Relaxed structures from a DFT study of these cases:
- O in place of one Co atom 0.7 Å below the Si-terminated CoSi2(111) surface
- O in place of one Co atom 3.8 Å below the Si-terminated CoSi2(111) surface

They can include metastable forms, forms that only their symmetry keeps from distorting, and reference structures, such as a clean host or a free molecule. Many lattices were held, and may come from another functional. Learned potentials proposed many of the starting structures, and made any amorphous part.

A slab (15 Co, 1 O and 32 Si atoms), relaxed in rev-vdW-DF2 with the first 12 atoms held:
48
Lattice="7.5604 0 0 -3.7802 6.5475 0 0 0 24.3" pbc="T T F"
Si 0 2.183 5.5
Si 3.78 2.183 5.5
Si -1.89 5.456 5.5
Si 1.89 5.456 5.5
Co 1.89 1.091 6.272
Co 5.67 1.091 6.272
Co 0 4.365 6.272
Co 3.78 4.365 6.272
Si 0 0 7.043
Si 3.78 0 7.043
Si -1.89 3.274 7.043
Si 1.89 3.274 7.043
Si 1.899 1.096 8.569
Si 5.661 1.086 8.557
Si 0.008 4.366 8.565
Si 3.771 4.366 8.555
Co 5.655 3.275 9.338
Co 3.772 6.542 9.348
Co 1.903 3.287 9.4
Co 0.007 6.543 9.388
Si -0.011 2.185 10.067
Si -1.897 5.451 10.099
Si 3.786 2.181 10.167
Si 1.901 5.466 10.197
Si 5.652 3.262 11.641
Si 0.004 0.015 11.651
Si 1.947 3.315 11.71
Si 0.017 6.531 11.69
Co 0.023 2.227 12.343
Co -1.912 5.438 12.401
Co 3.812 2.15 12.518
Co 1.941 5.511 12.578
Si 1.873 1.068 13.176
Si 0.002 4.41 13.191
Si 5.726 1.129 13.261
Si 3.789 4.331 13.3
Si 0.026 2.246 14.57
Si -1.952 5.357 14.713
Si 3.727 2 14.813
Si 1.963 5.418 14.908
Co 1.683 0.987 15.49
Co -0.011 4.307 15.516
Co 3.864 4.075 15.629
Si 7.141 0.425 16.216
Si 1.838 3.161 16.205
Si -0.246 6.421 16.188
Si 5.805 3.033 16.34
O 6.151 1.532 17.089

A slab (15 Co, 1 O and 32 Si atoms), relaxed in rev-vdW-DF2 with the first 12 atoms held:
48
Lattice="7.5604 0 0 -3.7802 6.5475 0 0 0 24.3" pbc="T T F"
Si 0 2.183 5.5
Si 3.78 2.183 5.5
Si -1.89 5.456 5.5
Si 1.89 5.456 5.5
Co 1.89 1.091 6.272
Co 5.67 1.091 6.272
Co 0 4.365 6.272
Co 3.78 4.365 6.272
Si 0 0 7.043
Si 3.78 0 7.043
Si -1.89 3.274 7.043
Si 1.89 3.274 7.043
Si 5.662 1.103 8.548
Si 0 4.351 8.548
Si 3.785 4.379 8.542
Si 1.887 1.076 8.577
Co 7.521 0.005 9.411
Co 1.907 3.265 9.371
Co 5.656 3.275 9.362
Co 0.029 6.518 9.398
Si 1.893 5.422 10.028
Si 0 2.21 10.124
Si 3.777 2.168 10.123
Si -1.902 5.461 10.102
Si 3.668 0.008 11.663
Si 0.066 0.168 11.674
Si -1.869 3.314 11.662
Si 1.972 3.431 11.703
Co 3.809 2.137 12.441
Co 0.095 2.402 12.426
Co -1.993 5.488 12.423
O 2.427 6.432 12.622
Si 1.865 1.159 13.224
Si 3.835 4.29 13.24
Si 0.005 4.518 13.186
Si 5.734 1.367 13.325
Si -1.932 5.541 14.748
Si 3.766 2.23 14.796
Si 0.012 2.293 14.767
Si 1.883 5.561 15.11
Co 1.87 1.169 15.535
Co 3.749 4.437 15.486
Co -0.013 4.494 15.455
Co 5.679 1.202 15.579
Si 0.028 0.095 16.24
Si 3.737 0.123 16.249
Si 1.873 3.32 16.212
Si -1.891 3.398 16.196

A slab (15 Co, 1 O and 32 Si atoms), relaxed in rev-vdW-DF2 with the first 12 atoms held:
48
Lattice="7.5604 0 0 -3.7802 6.5475 0 0 0 24.3" pbc="T T F"
Si 0 2.183 5.5
Si 3.78 2.183 5.5
Si -1.89 5.456 5.5
Si 1.89 5.456 5.5
Co 1.89 1.091 6.272
Co 5.67 1.091 6.272
Co 0 4.365 6.272
Co 3.78 4.365 6.272
Si 0 0 7.043
Si 3.78 0 7.043
Si -1.89 3.274 7.043
Si 1.89 3.274 7.043
Si 5.647 1.09 8.544
Si 0.011 4.357 8.549
Si 3.781 4.368 8.547
Si 1.889 1.116 8.581
Co 7.527 0 9.35
Co -1.889 3.278 9.343
Co -0.014 6.529 9.377
Co 1.917 3.33 9.473
Si 0.009 2.178 10.08
Si 3.795 2.158 10.107
Si -1.913 5.462 10.1
Si 1.869 5.491 10.099
Si 0.021 0.057 11.622
Si 5.651 3.19 11.616
Si 0.035 6.364 11.703
Si 1.944 3.206 11.777
Co 3.844 1.999 12.396
Co 0.034 2.219 12.391
Co -2.018 5.403 12.418
O 2.392 4.517 13.015
Si 5.736 0.973 13.097
Si 1.904 1.029 13.189
Si -0.221 4.285 13.214
Si 4.029 4.06 13.368
Si 0.051 2.036 14.721
Si 3.824 1.981 14.763
Si 1.949 5.176 14.777
Si -1.888 5.33 14.81
Co 5.746 0.83 15.33
Co 1.923 0.947 15.49
Co 0.028 4.212 15.451
Co 3.859 4.149 15.629
Si 5.753 3.012 16.168
Si 1.913 3.1 16.225
Si 0.044 6.386 16.152
Si 3.822 6.368 16.193
